Relaxed surfaces of BeZn3Al8O16 (P-4m2)

Miller indices refer to the conventional cell with roughly a = 5.7 Å, c = 8.0 Å. A slab's termination, or an adsorbate's site, needn't be the most stable one. Unless it was free, the lattice is the bulk crystal's, which may come from another functional.

A (001) slab (16 Al, 2 Be, 32 O and 6 Zn atoms), relaxed in r2SCAN with the first 21 atoms held:
56
Lattice="5.645 0 0 0 5.645 0 0 0 29.0636" pbc="T T F"
Al 2.823 1.398 11.93
O 1.575 2.823 11.867
O 4.07 2.823 11.867
Al 2.823 4.247 11.93
O 1.458 0 11.976
O 4.187 0 11.976
Zn 0 2.823 12.961
O 2.823 1.242 13.81
O 2.823 4.403 13.81
Al 1.391 0 13.933
Al 4.254 0 13.933
O 0 1.264 14.093
O 0 4.381 14.093
Zn 2.823 2.823 14.971
O 1.264 0 15.848
O 4.381 0 15.848
Al 0 1.391 16.008
Al 0 4.254 16.008
O 1.242 2.823 16.131
O 4.403 2.823 16.131
Zn 2.823 0 16.98
Zn 2.823 2.823 7.047
O 1.204 0 7.816
O 4.441 0 7.816
O 1.192 2.823 8.086
O 4.453 2.823 8.086
Al 0 1.312 8.152
Al 0 4.333 8.152
Zn 2.823 0 8.85
O 0 1.476 10.004
O 2.823 1.569 10.038
Al 1.409 2.823 10.039
Al 4.236 2.823 10.039
O 2.823 4.076 10.038
O 0 4.169 10.004
Be 0 0 11.067
O 0 1.461 17.928
O 0 4.184 17.928
Al 1.391 2.823 18.037
Al 4.254 2.823 18.037
O 2.823 1.585 18.061
O 2.823 4.06 18.061
Be 0 0 18.943
O 1.445 0 19.878
O 4.2 0 19.878
Al 2.823 1.415 19.937
O 1.55 2.823 19.882
O 4.095 2.823 19.882
Al 2.823 4.23 19.937
Zn 0 2.823 21.171
Al 1.343 0 21.777
Al 4.302 0 21.777
O 2.823 1.152 21.775
O 2.823 4.493 21.775
O 0 1.179 22.091
O 0 4.466 22.091

A (211) slab (40 Al, 5 Be, 80 O and 15 Zn atoms), relaxed in r2SCAN with the first 50 atoms held:
140
Lattice="9.7916 0 0 -3.2827 10.815 0 0 0 25.9862" pbc="T T F"
Zn -0.001 0 10.78
Zn -1.626 5.399 10.785
Al 2.421 2.216 11.055
Al 7.38 2.181 11.084
Al 1.59 4.922 11.077
Al 0.843 7.602 11.107
Al 5.675 7.644 11.089
Al 0.032 10.315 11.086
Zn 4.896 4.42 11.384
Be 3.254 9.827 11.384
O 3.986 1.208 11.523
O 2.36 6.597 11.515
O 3.037 3.889 11.709
O 1.592 9.306 11.703
O 8.897 1.36 11.794
O 8.151 3.763 11.786
O 7.24 6.769 11.774
O 6.535 9.172 11.785
Al -0.022 2.973 12.27
Al -1.619 8.319 12.307
O 1.604 2.157 12.769
O -0.693 9.905 12.793
O 6.712 2.024 12.85
O 0.822 4.637 12.851
O 0.019 7.404 12.867
O 5.077 7.411 12.863
O 4.076 10.094 12.931
O 5.844 4.674 13.081
Zn 4.911 1.464 13.193
Zn 3.254 6.881 13.187
Al 8.128 0.988 13.484
Al 2.421 3.71 13.497
Al 7.38 3.668 13.514
Al 6.569 6.38 13.494
Al 0.843 9.062 13.492
Al 5.675 9.096 13.462
Zn 1.641 0.485 13.792
Be 0 5.893 13.792
O 8.897 2.663 13.922
O 7.24 8.088 13.93
O 8.129 5.372 14.111
O 6.291 10.77 14.117
O 3.986 2.835 14.182
O 3.28 5.238 14.193
O 2.36 8.241 14.201
O 1.614 10.644 14.194
Al 4.918 4.385 14.715
Al 3.233 9.854 14.677
O 5.844 5.971 15.201
O 4.859 9.038 15.176
O 8.469 0.939 6.809
O 6.83 6.31 6.952
Al 0.072 0.483 7.657
Al -1.563 5.687 7.708
O -1.7 10.317 7.84
O -0.529 7.089 8.019
O 3.471 9.885 8.009
O 5.132 4.457 8.085
O -0.135 4.588 8.129
Al 7.371 0.769 8.156
O 5.883 1.763 8.285
O 0.907 1.905 8.304
Al 5.702 6.207 8.314
O 4.18 7.238 8.274
Zn 3.426 3.968 8.509
Zn 1.791 9.366 8.526
Zn -1.665 8.519 8.705
Al 2.331 0.828 8.788
Al 6.456 3.442 8.81
Al 0.726 6.091 8.781
Al 4.757 8.911 8.819
Be -0.095 3.07 8.891
O 5.624 10.542 9.04
O 7.228 5.108 9.131
O 8.105 2.517 9.279
O 2.315 5.286 9.315
O 6.328 7.929 9.304
O 0.66 10.692 9.318
O 3.311 2.275 9.368
O 1.645 7.671 9.372
Al 3.297 6.88 9.835
Al 5.011 1.368 9.869
O 1.825 0.531 10.54
O 5.816 3.003 10.479
O 0.175 5.967 10.532
O 4.846 6.105 10.473
O 4.068 8.611 10.547
O 6.484 0.499 10.627
O 0.842 3.262 10.621
O -0.688 8.621 10.683
O 7.375 0.705 15.288
O 1.857 3.461 15.336
O 6.562 3.478 15.301
O 0.198 8.89 15.313
O 0.853 6.166 15.402
Zn 0.022 2.938 15.52
Zn -1.623 8.344 15.528
O 2.595 0.779 15.563
Al 2.436 5.147 15.831
Al 7.371 5.122 15.845
Al 3.372 2.465 15.919
Al 1.649 7.872 15.87
Al 0.845 10.549 15.856
Al 5.679 10.589 15.864
Be 6.693 2.019 16.184
Zn 4.993 7.431 16.28
O 4.01 4.182 16.419
O 2.379 9.565 16.394
O -0.91 4.289 16.545
O -1.617 6.687 16.532
O -2.556 9.728 16.517
O 0.088 1.312 16.565
O 4.857 1.414 16.559
O 3.069 6.827 16.552
Al -0.059 5.845 17.088
Al 1.642 0.436 17.161
O 7.471 2.202 17.609
O 1.539 5.015 17.581
O -0.019 10.276 17.647
O 5.049 10.353 17.732
O 2.688 2.012 17.843
O 6.653 4.963 17.789
O 0.901 7.559 17.765
O 5.95 7.66 18.003
Zn 3.181 10.427 18.016
Zn 4.784 5.051 18.082
Al 4.154 0.98 18.208
Al 9.006 1.254 18.174
Al 8.156 3.863 18.177
Al 2.369 6.492 18.201
Al 7.497 6.703 18.233
Be -0.183 8.743 18.185
Al 6.69 9.311 18.218
Zn 1.388 3.301 18.474
O 0.672 0.182 18.742
O -0.962 5.555 18.721
O -1.57 8.346 18.703
O -0.353 2.823 18.974
O 5.369 0.452 19.246
O 3.589 5.906 19.212

A (210) slab (40 Al, 5 Be, 80 O and 15 Zn atoms), relaxed in r2SCAN with the first 50 atoms held:
140
Lattice="8.0006 0 0 0 12.6226 0 0 0 26.7113" pbc="T T F"
O 4.878 10.663 11.329
O 1.006 4.397 11.419
Al 2.963 10.72 11.443
Zn 4 1.262 11.461
Al 2.963 4.427 11.479
Zn 1.99 7.574 11.461
O 1.006 10.75 11.503
O 4.878 4.484 11.593
O 7.104 0.146 12.019
Al 5.038 6.293 12.101
O 6.995 6.353 12.071
Al 0.96 12.611 12.098
O 3.123 6.179 12.158
O 2.84 12.472 12.168
O 0.897 1.82 12.577
O 5.161 8.129 12.572
Al 7.041 1.899 12.735
Be 0 5.049 12.723
Al 7.041 8.199 12.712
Zn 6.01 11.36 12.723
O 5.161 1.969 12.874
O 0.897 8.278 12.87
Al 5.038 3.805 13.345
O 3.123 3.919 13.289
Al 0.96 10.11 13.349
O 2.84 10.249 13.279
O 6.995 3.745 13.375
O 7.104 9.952 13.428
O 4.878 5.614 13.854
O 1.006 11.971 13.944
Zn 1.99 2.525 13.986
O 1.006 5.701 14.027
Al 2.963 5.671 13.968
Zn 4 8.836 13.986
Al 2.963 12.001 14.004
O 4.878 12.057 14.117
O 7.104 7.72 14.544
Al 5.038 1.244 14.626
O 6.995 1.304 14.596
Al 0.96 7.562 14.623
O 3.123 1.13 14.683
O 2.84 7.423 14.692
O 5.161 3.08 15.097
O 0.897 9.394 15.102
Be 0 0 15.248
Al 7.041 3.15 15.236
Zn 6.01 6.311 15.248
Al 7.041 9.473 15.26
O 0.897 3.229 15.394
O 5.161 9.542 15.399
O 7.018 10.336 6.759
O 7.086 3.707 7.181
O 2.454 9.93 7.212
Al 0.771 10.198 7.221
Al 7.08 5.34 7.646
O 5.945 6.715 7.612
Zn 6.313 8.708 7.61
O 0.685 11.94 7.564
Al 6.935 11.909 7.709
O 0.803 5.826 7.76
O 5.187 12.169 7.856
Be 7.704 2.659 8.029
O 3.147 1.446 8.22
O 0.284 8.756 8.239
Al 4.957 1.287 8.414
O 6.939 1.261 8.378
Al 1.318 7.378 8.353
O 3.003 7.681 8.384
Zn 4.289 6.328 8.719
Al 3.237 9.464 8.683
Zn 2.024 12.614 8.716
O 4.795 3.069 8.798
Al 3.007 3.04 9.014
O 1.015 3.166 9.026
O 5.03 9.51 8.998
O 2.878 4.882 9.545
Al 0.991 4.996 9.522
O 7.102 5.21 9.521
Al 5.004 11.373 9.54
O 3.133 11.192 9.591
O 6.969 11.365 9.645
O 5.166 0.545 10.125
Zn 5.939 3.749 10.135
O 0.866 6.848 10.055
Al 7.054 0.63 10.188
O 0.912 0.688 10.33
Al 7.064 6.862 10.327
O 5.23 7.019 10.356
Be 7.736 10.25 10.532
O 3.122 8.975 10.726
Al 0.96 2.513 10.841
O 2.829 2.68 10.821
Al 5.006 8.853 10.795
O 7.101 2.395 10.905
O 7.008 8.804 10.883
O 2.864 5.221 15.834
O 3.121 11.464 15.814
Al 0.958 5.016 15.867
Al 5.032 11.39 15.884
O 6.978 11.357 15.854
O 7.107 4.889 15.993
O 4.894 0.566 16.391
O 1.088 6.864 16.418
Al 2.993 7.006 16.424
O 1.017 0.635 16.47
Al 2.997 0.598 16.485
Zn 4.034 3.797 16.502
O 4.856 7.03 16.618
Zn 1.93 10.112 16.58
O 2.871 2.367 17.135
Al 0.962 2.459 17.148
O 7.094 2.665 17.124
O 6.91 9.036 17.12
O 3.125 8.656 17.241
Al 5.067 8.883 17.184
O 0.982 4.321 17.699
O 5.117 10.676 17.694
Al 7.084 10.804 17.674
Be 0.569 6.874 17.924
Zn 6.026 1.165 17.951
Al 7.161 4.344 18.024
O 4.914 4.743 18.032
O 0.871 10.828 17.957
Al 5.504 6.427 18.204
O 2.83 0.074 18.343
O 7.222 6.228 18.293
Al 0.9 12.619 18.266
O 7.139 12.381 18.536
O 1.94 6.863 18.838
O 1.134 1.734 18.857
Al 2.938 1.917 18.939
O 4.79 7.8 18.972
Zn 3.604 11.074 18.972
Al 3.073 8.271 19.075
O 4.713 1.843 19.171
Zn 2.132 4.965 19.156
Al 4.977 3.551 19.476
O 6.636 3.917 19.66
O 3.188 3.608 19.823
O 2.925 9.701 19.951
